Relaxed structures from a DFT study of an N dangling bond (backed by two Si) near the interface of nitrided SiO2 on Si(001)

They can include metastable forms and reference structures, such as a clean host or a free molecule. Learned potentials proposed many of the starting structures, and made any amorphous part.

A reaction's end (H6N9O79Si169, charge +1), relaxed in r2SCAN:
263
Lattice="12.1738 0 0 0 12.1738 0 0.1774 0.0424 29.7856" pbc="T T T"
O 0.685 5.762 0.098
O 4.874 9.836 0.15
O 7.216 2.607 0.292
Si 10.701 11.718 0.32
Si 1.616 0.277 0.351
Si 8.777 3.042 0.543
Si 5.81 1.875 0.637
O 1.165 3.381 0.637
Si 10.761 7.892 0.579
Si 6.375 10.357 0.592
Si 8.487 6.988 0.71
Si 3.416 9.307 0.695
Si 3.806 5.322 0.856
Si 0.041 6.337 1.55
Si 9.796 1.251 1.723
Si 1.38 2.181 1.744
Si 10.943 9.877 1.801
Si 4.91 3.607 1.935
Si 8.627 4.959 1.87
Si 3.768 7.362 1.921
Si 7.363 8.642 1.891
Si 6.122 0.021 1.997
Si 2.422 10.94 1.961
Si 11.635 1.818 3.112
Si 10.558 5.433 3.095
Si 1.817 6.727 3.114
Si 8.04 0.61 3.214
Si 3.051 2.968 3.238
Si 6.776 4.329 3.214
Si 9.174 9.28 3.243
Si 0.598 10.293 3.236
Si 5.598 7.926 3.266
Si 4.25 11.638 3.289
Si 9.861 7.323 4.445
Si 0.039 0.008 4.535
Si 7.391 2.463 4.537
Si 11.061 3.639 4.522
Si 2.431 4.875 4.494
Si 6.159 6.101 4.614
Si 1.261 8.504 4.582
Si 4.908 9.767 4.576
Si 3.709 1.242 4.678
Si 8.586 11.021 4.659
Si 1.842 0.618 5.947
Si 5.579 1.859 5.946
Si 9.217 3.074 5.895
Si 0.662 4.269 5.918
Si 4.276 5.484 5.885
Si 8.039 6.719 5.878
Si 11.609 7.907 5.916
Si 3.096 9.128 5.926
Si 6.734 10.379 5.945
Si 10.434 11.602 5.965
Si 6.145 0.022 7.307
Si 9.812 1.26 7.288
Si 1.268 2.462 7.294
Si 4.921 3.685 7.278
Si 8.609 4.902 7.267
Si 0.053 6.096 7.281
Si 3.698 7.298 7.279
Si 7.382 8.531 7.26
Si 11.029 9.744 7.287
Si 2.48 10.954 7.282
Si 7.989 0.625 8.638
Si 3.099 3.065 8.647
Si 6.758 4.309 8.623
Si 5.545 7.909 8.62
Si 9.192 9.143 8.639
Si 4.307 11.575 8.64
Si 11.625 1.863 8.658
Si 10.415 5.51 8.652
Si 1.877 6.703 8.651
Si 0.678 10.334 8.656
Si 3.69 1.226 9.989
Si 7.373 2.464 9.963
Si 11.038 3.699 10.007
Si 2.513 4.897 10.026
Si 6.157 6.118 10.022
Si 9.795 7.329 10.023
Si 1.269 8.511 10.035
Si 4.908 9.731 9.987
Si 8.585 10.965 9.997
Si 0.068 12.182 9.98
Si 5.535 1.849 11.296
Si 9.199 3.09 11.321
Si 6.739 10.34 11.329
Si 10.43 11.565 11.334
Si 1.877 0.6 11.364
Si 0.689 4.282 11.381
Si 4.333 5.538 11.405
Si 7.979 6.716 11.399
Si 11.608 7.928 11.405
Si 3.094 9.123 11.392
Si 9.846 1.257 12.62
Si 6.089 12.179 12.631
Si 1.318 2.439 12.713
Si 4.993 3.671 12.678
Si 8.595 4.868 12.743
Si 7.347 8.549 12.745
Si 2.431 10.937 12.748
Si 12.227 6.09 12.754
Si 3.718 7.354 12.827
Si 11.004 9.774 12.76
Si 7.967 0.657 13.85
Si 11.655 1.812 14.04
Si 3.195 3.051 14.016
Si 4.278 11.555 14.037
Si 6.778 4.246 14.109
Si 10.425 5.414 14.122
Si 1.836 6.73 14.145
Si 9.167 9.18 14.097
Si 5.575 7.975 14.197
Si 0.62 10.352 14.193
Si 8.534 11.129 15.304
Si 3.764 1.225 15.379
Si 7.417 2.356 15.357
Si 2.532 4.837 15.365
Si 9.798 7.285 15.371
Si 12.195 0.047 15.529
Si 11.051 3.565 15.489
Si 6.172 6.042 15.494
Si 1.189 8.52 15.595
Si 4.967 9.88 15.551
Si 5.762 1.281 16.624
Si 1.874 0.914 16.738
Si 9.373 2.409 16.669
Si 0.888 3.865 16.708
Si 4.179 5.814 16.726
Si 7.941 6.967 16.719
Si 6.625 11.223 16.695
Si 10.121 12.173 16.692
Si 3.195 8.887 16.804
Si 11.387 8.067 16.881
H 10.799 9.434 16.938
O 3.717 7.353 17.025
O 7.261 8.484 17.008
O 1.399 2.402 17.279
H 5.589 1.845 17.989
O 0.733 4.887 17.966
O 2.341 12.148 18.003
O 9.028 3.211 18.103
O 4.24 5.16 18.223
N 9.968 11.338 18.24
N 3.017 9.483 18.446
O 0.423 10.475 18.375
N 7.19 10.796 18.355
Si 7.05 9.092 18.515
Si 1.962 10.791 18.814
Si 8.421 6.679 19.014
O 5.577 8.714 19.024
Si 8.479 11.657 19.096
Si 11.204 7.46 19.235
Si 11.207 10.576 19.204
O 8.202 1.086 19.288
O 8.146 8.273 19.409
Si 8.388 2.688 19.503
Si 0.851 5.218 19.543
O 7.152 5.835 19.539
Si 4.081 8.732 19.608
Si 3.817 5.586 19.737
N 9.959 6.198 19.668
O 0.439 6.787 19.73
O 6.913 3.279 19.882
O 3.716 7.189 19.951
N 10.978 9.013 20.045
O 2.351 4.971 20.085
O 11.893 4.336 20.296
O 1.968 11.026 20.413
O 11.344 11.698 20.39
Si 6.554 4.724 20.537
O 8.766 11.139 20.612
Si 10.372 4.79 20.693
O 4.958 4.92 20.682
N 9.402 3.289 20.791
O 4.059 9.621 20.971
Si 10.093 11.664 21.422
Si 2.924 10.572 21.633
Si 10.745 9.005 21.779
O 7.353 4.985 21.931
O 9.824 0.884 22.1
O 10.488 5.334 22.241
O 9.439 8.172 22.24
Si 9.314 2.392 22.302
O 3.476 11.94 22.293
O 10.492 10.484 22.427
O 12.048 8.459 22.581
O 2.178 9.703 22.763
O 7.847 2.239 23.025
O 5.848 0.507 23.076
O 10.379 3.001 23.341
Si 7.058 5.638 23.376
Si 4.31 0.315 23.545
Si 10.992 4.479 23.523
O 5.46 5.51 23.464
O 7.434 7.206 23.538
O 0.428 4.422 23.599
Si 0.955 9.098 23.603
Si 8.747 8.154 23.712
Si 6.993 1.227 23.973
O 2.9 5.228 23.993
O 3.854 1.767 24.149
O 8.395 9.64 24.292
O 7.799 4.777 24.535
O 7.922 0.071 24.567
Si 4.375 5.419 24.621
O 1.435 7.903 24.585
O 0.378 10.262 24.557
Si 1.574 4.632 24.702
H 9.656 7.52 24.662
O 4.164 11.392 24.733
O 10.388 5.03 24.916
Si 8.74 10.988 25.135
O 10.294 11.449 25.077
O 6.191 1.955 25.23
Si 4.635 2.454 25.422
O 4.659 4.078 25.494
O 4.513 6.781 25.488
O 1.885 3.293 25.551
Si 8.986 4.631 25.63
Si 11.669 10.913 25.723
O 1.098 5.639 25.853
Si 0.895 7.213 25.942
O 5.374 9.379 25.889
Si 4.367 10.641 26.128
O 9.055 3.13 26.239
O 11.501 7.433 26.221
Si 5.273 7.849 26.438
O 0.366 12.048 26.477
O 2.994 9.975 26.701
O 8.368 10.748 26.692
O 6.742 7.328 26.786
N 3.78 2.037 26.89
O 8.728 5.633 26.856
O 11.259 9.88 26.894
Si 2.299 2.918 27.066
O 1.704 7.75 27.226
O 4.857 11.73 27.244
O 9.217 8.184 27.271
Si 10.817 8.402 27.311
O 10.807 1.486 27.471
Si 8.153 6.991 27.477
Si 9.4 2.257 27.565
Si 12.25 0.837 27.747
H 7.278 1.319 27.658
O 1.16 2.021 27.739
Si 2.874 8.711 27.713
N 8.236 1.039 27.829
O 4.307 7.915 27.757
Si 4.211 0.831 28.03
O 2.371 4.226 28.079
Si 8.448 11.54 28.1
O 9.543 3.302 28.819
O 11.362 8.098 28.791
H 4.853 5.95 28.867
O 9.864 11.328 28.886
O 2.952 0.4 28.959
O 5.346 1.473 28.993
O 7.301 10.844 29.01
H 5.247 5.317 29.079
O 7.903 6.77 29.052
O 2.567 9.164 29.222
N 0.217 0.097 29.331
Si 1.974 4.651 29.599

A reaction's end (H6N9O79Si169, charge +1), relaxed in r2SCAN:
263
Lattice="12.1738 0 0 0 12.1738 0 0.1774 0.0424 29.7856" pbc="T T T"
O 0.742 5.759 0.136
O 4.848 9.849 0.162
O 7.253 2.424 0.259
Si 1.61 0.29 0.381
Si 10.699 11.751 0.374
Si 4.034 5.382 0.548
Si 8.761 3.009 0.609
O 1.29 3.396 0.634
Si 10.768 7.864 0.598
Si 6.334 10.362 0.637
Si 5.757 1.886 0.712
Si 8.484 6.989 0.727
Si 3.403 9.268 0.722
Si 0.073 6.327 1.568
Si 9.807 1.258 1.799
Si 1.416 2.209 1.757
Si 10.934 9.868 1.802
Si 4.865 3.675 1.907
Si 8.591 4.954 1.886
Si 3.751 7.285 1.878
Si 7.342 8.636 1.905
Si 6.086 0.019 2.046
Si 2.411 10.926 1.968
Si 11.665 1.847 3.137
Si 10.553 5.423 3.087
Si 1.835 6.749 3.13
Si 8.018 0.607 3.25
Si 6.737 4.316 3.219
Si 5.548 7.914 3.247
Si 9.159 9.28 3.247
Si 0.585 10.299 3.247
Si 3.088 2.965 3.255
Si 4.219 11.624 3.327
Si 9.851 7.318 4.443
Si 0.038 0.017 4.548
Si 11.054 3.652 4.542
Si 2.431 4.879 4.491
Si 7.375 2.47 4.557
Si 6.145 6.107 4.61
Si 1.246 8.502 4.589
Si 4.891 9.746 4.587
Si 3.696 1.243 4.702
Si 8.578 11.014 4.677
Si 9.207 3.077 5.907
Si 0.665 4.279 5.924
Si 4.267 5.486 5.89
Si 8.025 6.72 5.876
Si 11.596 7.912 5.921
Si 3.077 9.127 5.939
Si 1.835 0.617 5.97
Si 5.568 1.856 5.966
Si 6.718 10.372 5.953
Si 10.428 11.608 5.974
Si 6.139 0.018 7.319
Si 9.803 1.264 7.299
Si 1.257 2.468 7.304
Si 4.913 3.69 7.288
Si 8.599 4.908 7.273
Si 0.045 6.102 7.286
Si 3.687 7.298 7.287
Si 7.373 8.529 7.266
Si 11.017 9.746 7.294
Si 2.471 10.953 7.298
Si 7.981 0.627 8.648
Si 6.75 4.314 8.631
Si 5.534 7.912 8.626
Si 9.181 9.148 8.646
Si 11.616 1.869 8.668
Si 3.09 3.07 8.655
Si 10.407 5.515 8.656
Si 1.867 6.707 8.66
Si 0.666 10.335 8.666
Si 4.298 11.577 8.652
Si 3.682 1.232 9.996
Si 7.366 2.469 9.97
Si 11.027 3.705 10.014
Si 2.503 4.902 10.034
Si 6.148 6.123 10.029
Si 9.787 7.335 10.028
Si 1.259 8.515 10.045
Si 4.901 9.734 9.995
Si 8.576 10.969 10.006
Si 0.059 12.186 9.986
Si 5.527 1.856 11.303
Si 9.189 3.097 11.329
Si 6.73 10.347 11.338
Si 10.422 11.572 11.342
Si 1.869 0.606 11.37
Si 0.679 4.289 11.388
Si 4.324 5.545 11.411
Si 7.97 6.723 11.405
Si 11.598 7.934 11.413
Si 3.085 9.129 11.399
Si 9.837 1.264 12.626
Si 6.08 12.186 12.638
Si 1.309 2.446 12.719
Si 4.984 3.679 12.683
Si 8.586 4.876 12.75
Si 12.217 6.097 12.761
Si 3.709 7.362 12.833
Si 7.339 8.556 12.752
Si 10.997 9.782 12.767
Si 2.423 10.944 12.754
Si 7.958 0.665 13.856
Si 11.647 1.82 14.046
Si 3.187 3.06 14.02
Si 4.269 11.564 14.044
Si 6.769 4.255 14.115
Si 10.415 5.423 14.128
Si 9.158 9.19 14.103
Si 1.827 6.739 14.15
Si 5.565 7.984 14.202
Si 0.612 10.362 14.2
Si 8.525 11.138 15.311
Si 3.756 1.235 15.385
Si 7.407 2.365 15.362
Si 2.525 4.847 15.369
Si 9.79 7.296 15.376
Si 12.188 0.058 15.536
Si 11.043 3.575 15.493
Si 6.162 6.051 15.498
Si 1.183 8.53 15.601
Si 4.959 9.89 15.557
Si 5.754 1.291 16.63
Si 1.866 0.928 16.744
Si 9.364 2.419 16.671
Si 0.881 3.877 16.71
Si 4.17 5.825 16.73
Si 7.929 6.981 16.719
Si 6.616 11.233 16.701
Si 10.113 12.185 16.696
Si 3.188 8.897 16.81
Si 11.38 8.081 16.884
H 10.793 9.448 16.947
O 3.709 7.363 17.039
O 7.247 8.495 17.016
O 1.39 2.415 17.287
H 5.581 1.853 17.996
O 0.728 4.905 17.966
O 2.336 12.163 18.011
O 9.017 3.222 18.108
O 4.232 5.169 18.229
N 9.96 11.352 18.249
O 0.419 10.491 18.384
N 7.182 10.808 18.365
Si 7.041 9.103 18.522
N 3.01 9.496 18.454
Si 1.959 10.807 18.82
Si 8.412 6.691 19.01
O 5.571 8.726 19.041
Si 8.472 11.668 19.103
Si 11.198 7.475 19.235
Si 11.202 10.593 19.208
O 8.194 1.096 19.302
O 8.14 8.284 19.414
Si 8.377 2.7 19.504
Si 0.844 5.231 19.542
O 7.145 5.844 19.537
Si 4.071 8.741 19.615
Si 3.808 5.596 19.741
N 9.951 6.211 19.667
O 0.429 6.798 19.737
O 6.904 3.29 19.892
O 3.705 7.199 19.958
O 2.341 4.982 20.09
N 10.974 9.029 20.051
O 11.884 4.344 20.29
O 1.966 11.047 20.42
O 11.34 11.717 20.396
Si 6.544 4.739 20.536
O 8.761 11.154 20.623
Si 10.367 4.805 20.684
O 4.949 4.933 20.688
N 9.395 3.303 20.792
O 4.046 9.624 20.983
Si 10.089 11.682 21.426
Si 2.917 10.585 21.639
Si 10.743 9.023 21.782
O 7.342 5.005 21.932
O 9.813 0.898 22.116
O 10.49 5.35 22.233
O 9.429 8.2 22.244
Si 9.306 2.411 22.299
O 3.484 11.947 22.302
O 10.493 10.503 22.435
O 12.038 8.465 22.588
O 2.159 9.731 22.773
O 7.832 2.259 23.021
O 5.86 0.483 23.104
O 10.357 3.025 23.351
Si 7.041 5.665 23.37
Si 10.997 4.496 23.511
O 5.448 5.534 23.471
O 7.42 7.233 23.536
Si 4.311 0.31 23.562
O 0.429 4.42 23.594
Si 0.955 9.086 23.609
Si 8.731 8.18 23.709
Si 6.991 1.245 23.971
O 2.897 5.241 24.014
O 3.88 1.772 24.158
O 8.373 9.674 24.289
O 7.795 4.804 24.528
O 7.961 0.138 24.614
Si 4.373 5.431 24.64
O 1.45 7.88 24.567
O 0.371 10.217 24.602
Si 1.569 4.636 24.708
H 9.634 7.559 24.672
O 4.149 11.396 24.751
O 10.394 5.067 24.901
Si 8.758 11.009 25.116
O 10.312 11.441 25.089
O 6.205 1.944 25.263
Si 4.633 2.459 25.446
O 1.89 3.293 25.543
O 4.678 4.079 25.489
O 4.513 6.787 25.51
Si 8.991 4.686 25.607
O 1.061 5.641 25.85
Si 11.678 10.893 25.758
Si 0.897 7.22 25.937
O 5.363 9.392 25.904
O 9.078 3.166 26.22
O 11.502 7.483 26.194
Si 4.351 10.649 26.151
Si 5.26 7.86 26.467
O 0.378 12.035 26.493
O 2.974 10 26.723
O 8.361 10.823 26.688
O 6.742 7.354 26.79
H 7.53 1.135 26.871
N 3.774 2.047 26.907
O 8.736 5.656 26.853
O 11.23 9.907 26.957
Si 2.287 2.938 27.073
O 1.697 7.766 27.217
O 9.207 8.214 27.249
Si 10.812 8.402 27.321
O 4.855 11.749 27.253
O 10.782 1.442 27.415
Si 9.471 2.328 27.531
Si 8.148 7.015 27.482
N 8.105 1.105 27.723
O 1.125 2.037 27.716
Si 2.86 8.727 27.734
Si 12.257 0.829 27.756
O 4.295 7.954 27.769
O 2.333 4.247 28.049
Si 4.199 0.842 28.056
Si 8.419 11.5 28.129
H 7.503 1.512 28.456
O 11.337 8.049 28.792
O 9.527 3.232 28.855
O 9.808 11.459 28.925
O 2.921 0.417 28.958
O 5.337 1.453 29.038
O 7.254 10.903 29.036
O 7.936 6.788 29.051
H 5.114 5.621 29.168
O 2.543 9.173 29.24
N 0.194 0.123 29.347
Si 2.09 4.695 29.609

A reaction's end (H6N9O79Si169, charge +1), relaxed in r2SCAN:
263
Lattice="12.1738 0 0 0 12.1738 0 0.1774 0.0424 29.7856" pbc="T T T"
O 0.761 5.764 0.135
O 4.864 9.829 0.2
Si 1.61 0.264 0.312
Si 10.687 11.701 0.274
O 7.201 2.623 0.416
Si 8.766 3.043 0.504
O 1.303 3.402 0.641
Si 4.039 5.374 0.552
Si 10.77 7.895 0.584
Si 6.372 10.355 0.576
Si 5.783 1.896 0.655
Si 8.492 6.992 0.715
Si 3.407 9.271 0.708
Si 0.086 6.348 1.544
Si 9.798 1.249 1.718
Si 1.421 2.195 1.733
Si 10.941 9.885 1.825
Si 4.863 3.663 1.925
Si 8.62 4.955 1.892
Si 3.754 7.279 1.89
Si 7.35 8.635 1.917
Si 6.113 0.02 2.016
Si 2.414 10.94 1.965
Si 11.646 1.828 3.081
Si 10.565 5.444 3.08
Si 1.834 6.757 3.126
Si 8.039 0.614 3.201
Si 3.084 2.962 3.248
Si 6.75 4.319 3.195
Si 5.556 7.916 3.243
Si 9.166 9.285 3.246
Si 0.594 10.31 3.244
Si 4.243 11.632 3.292
Si 0.036 0.032 4.545
Si 7.382 2.472 4.545
Si 11.065 3.646 4.515
Si 2.429 4.883 4.495
Si 9.861 7.319 4.458
Si 6.153 6.1 4.611
Si 1.254 8.505 4.596
Si 4.901 9.753 4.585
Si 3.7 1.244 4.694
Si 8.58 11.03 4.671
Si 9.22 3.075 5.885
Si 0.663 4.273 5.914
Si 4.273 5.484 5.882
Si 8.028 6.719 5.874
Si 11.603 7.921 5.925
Si 3.085 9.133 5.934
Si 6.726 10.383 5.946
Si 1.84 0.618 5.96
Si 5.578 1.851 5.951
Si 10.431 11.61 5.966
Si 6.141 0.022 7.323
Si 9.808 1.269 7.298
Si 1.264 2.468 7.306
Si 4.916 3.685 7.283
Si 8.606 4.902 7.27
Si 0.05 6.099 7.287
Si 3.693 7.298 7.288
Si 7.378 8.531 7.266
Si 11.019 9.75 7.302
Si 2.473 10.956 7.3
Si 7.987 0.629 8.645
Si 6.755 4.309 8.623
Si 5.539 7.914 8.623
Si 9.184 9.147 8.647
Si 11.622 1.867 8.665
Si 3.096 3.071 8.654
Si 10.41 5.515 8.653
Si 1.872 6.704 8.657
Si 0.67 10.336 8.668
Si 4.301 11.578 8.651
Si 3.685 1.231 9.999
Si 7.368 2.467 9.972
Si 11.031 3.704 10.014
Si 2.509 4.9 10.036
Si 6.153 6.119 10.025
Si 9.788 7.332 10.031
Si 1.261 8.512 10.046
Si 4.902 9.733 9.997
Si 8.578 10.969 10.007
Si 0.062 12.185 9.992
Si 5.529 1.855 11.304
Si 9.192 3.096 11.329
Si 6.731 10.344 11.338
Si 10.422 11.568 11.343
Si 1.873 0.606 11.372
Si 0.684 4.288 11.389
Si 4.33 5.543 11.41
Si 7.972 6.719 11.404
Si 11.601 7.931 11.414
Si 3.087 9.125 11.4
Si 9.839 1.26 12.628
Si 6.081 12.184 12.639
Si 1.309 2.443 12.72
Si 4.987 3.677 12.685
Si 8.587 4.873 12.751
Si 12.218 6.093 12.762
Si 3.714 7.358 12.834
Si 7.341 8.554 12.751
Si 10.997 9.777 12.769
Si 2.424 10.941 12.755
Si 7.958 0.662 13.857
Si 11.649 1.817 14.049
Si 3.19 3.054 14.022
Si 4.269 11.559 14.045
Si 6.772 4.253 14.119
Si 10.417 5.42 14.133
Si 9.157 9.182 14.109
Si 1.83 6.735 14.154
Si 5.568 7.98 14.207
Si 0.612 10.357 14.201
Si 8.526 11.135 15.31
Si 3.756 1.228 15.388
Si 7.41 2.361 15.363
Si 2.526 4.84 15.367
Si 9.791 7.289 15.382
Si 12.185 0.051 15.537
Si 11.043 3.569 15.495
Si 6.17 6.051 15.502
Si 1.177 8.524 15.601
Si 4.962 9.887 15.559
Si 5.755 1.29 16.632
Si 1.865 0.915 16.748
Si 9.365 2.416 16.681
Si 0.884 3.871 16.717
Si 4.172 5.819 16.736
Si 7.934 6.977 16.74
Si 6.617 11.231 16.706
Si 10.112 12.177 16.704
Si 3.184 8.893 16.814
Si 11.378 8.074 16.895
H 10.792 9.444 16.925
O 3.707 7.358 17.013
O 7.258 8.496 17.013
O 1.39 2.405 17.28
H 5.579 1.861 17.993
O 0.735 4.9 17.965
O 2.33 12.147 18.008
O 9.013 3.225 18.102
O 4.229 5.165 18.227
N 9.958 11.339 18.243
N 3.005 9.486 18.449
O 0.41 10.478 18.377
N 7.183 10.808 18.359
Si 7.041 9.103 18.523
Si 1.949 10.793 18.827
Si 8.411 6.69 19.04
O 5.562 8.725 19.014
Si 8.473 11.671 19.107
Si 11.198 10.579 19.217
O 8.195 1.101 19.276
Si 11.193 7.471 19.256
O 8.134 8.287 19.417
Si 8.379 2.704 19.511
Si 0.843 5.228 19.549
O 7.142 5.845 19.552
Si 4.072 8.74 19.618
Si 3.811 5.591 19.749
N 9.952 6.21 19.676
O 0.434 6.797 19.727
O 6.903 3.293 19.885
O 3.71 7.195 19.947
O 2.343 4.978 20.085
N 10.966 9.021 20.057
O 11.882 4.343 20.284
O 1.957 11.023 20.421
O 11.337 11.708 20.389
Si 6.549 4.733 20.561
O 8.761 11.155 20.617
Si 10.367 4.798 20.706
O 4.949 4.925 20.687
N 9.395 3.305 20.789
O 4.052 9.631 20.972
Si 10.089 11.679 21.432
Si 2.915 10.576 21.65
Si 10.732 9.015 21.802
O 7.342 4.998 21.949
O 9.832 0.908 22.084
O 10.491 5.346 22.243
Si 9.304 2.406 22.308
O 9.421 8.192 22.253
O 3.462 11.945 22.299
O 10.488 10.5 22.432
O 12.039 8.472 22.589
O 2.172 9.692 22.765
O 7.832 2.245 22.996
O 5.836 0.512 23.06
O 10.373 3.015 23.336
Si 7.046 5.647 23.405
Si 10.982 4.492 23.54
O 5.445 5.534 23.473
Si 4.305 0.321 23.552
O 0.417 4.436 23.607
O 7.43 7.215 23.554
Si 0.944 9.111 23.621
Si 8.737 8.17 23.738
Si 6.984 1.232 23.961
O 2.883 5.246 23.999
O 3.842 1.767 24.154
O 8.387 9.65 24.318
O 7.925 0.076 24.523
O 0.372 10.295 24.548
O 7.784 4.779 24.551
Si 4.359 5.429 24.633
O 1.411 7.918 24.605
Si 1.564 4.637 24.715
H 9.662 7.53 24.667
O 4.164 11.391 24.733
O 10.365 5.042 24.918
O 10.28 11.454 25.078
O 6.188 1.975 25.194
Si 8.719 11.01 25.164
Si 4.64 2.456 25.422
O 4.633 4.078 25.48
O 4.5 6.78 25.515
O 1.868 3.289 25.551
Si 8.974 4.617 25.654
Si 11.656 10.934 25.723
O 1.09 5.648 25.863
O 5.357 9.374 25.884
Si 0.88 7.219 25.964
Si 4.364 10.643 26.133
O 9.051 3.125 26.244
O 11.485 7.43 26.246
Si 5.258 7.852 26.463
O 0.343 12.076 26.475
O 2.976 9.996 26.702
O 8.342 10.797 26.711
O 6.73 7.34 26.81
N 3.788 2.034 26.888
O 8.734 5.658 26.852
O 11.276 9.886 26.889
Si 2.309 2.923 27.064
O 1.687 7.768 27.243
O 9.204 8.21 27.271
Si 10.8 8.422 27.313
O 4.86 11.723 27.251
O 10.842 1.606 27.479
Si 8.151 7.005 27.477
Si 9.325 2.22 27.592
H 6.283 4.161 27.642
Si 12.232 0.885 27.73
H 6.609 3.498 27.726
Si 2.861 8.733 27.718
O 1.209 2.001 27.769
O 4.293 7.957 27.772
Si 4.216 0.827 28.025
N 8.223 1.078 27.975
O 2.359 4.242 28.044
Si 8.412 11.641 28.114
O 9.511 3.361 28.81
O 11.346 8.124 28.802
O 2.945 0.345 28.937
O 9.845 11.238 28.911
O 7.307 10.809 29.021
O 5.261 1.477 29.07
O 7.934 6.788 29.061
H 5.146 5.652 29.206
O 2.554 9.184 29.236
N 0.203 0.104 29.327
Si 2.1 4.69 29.588
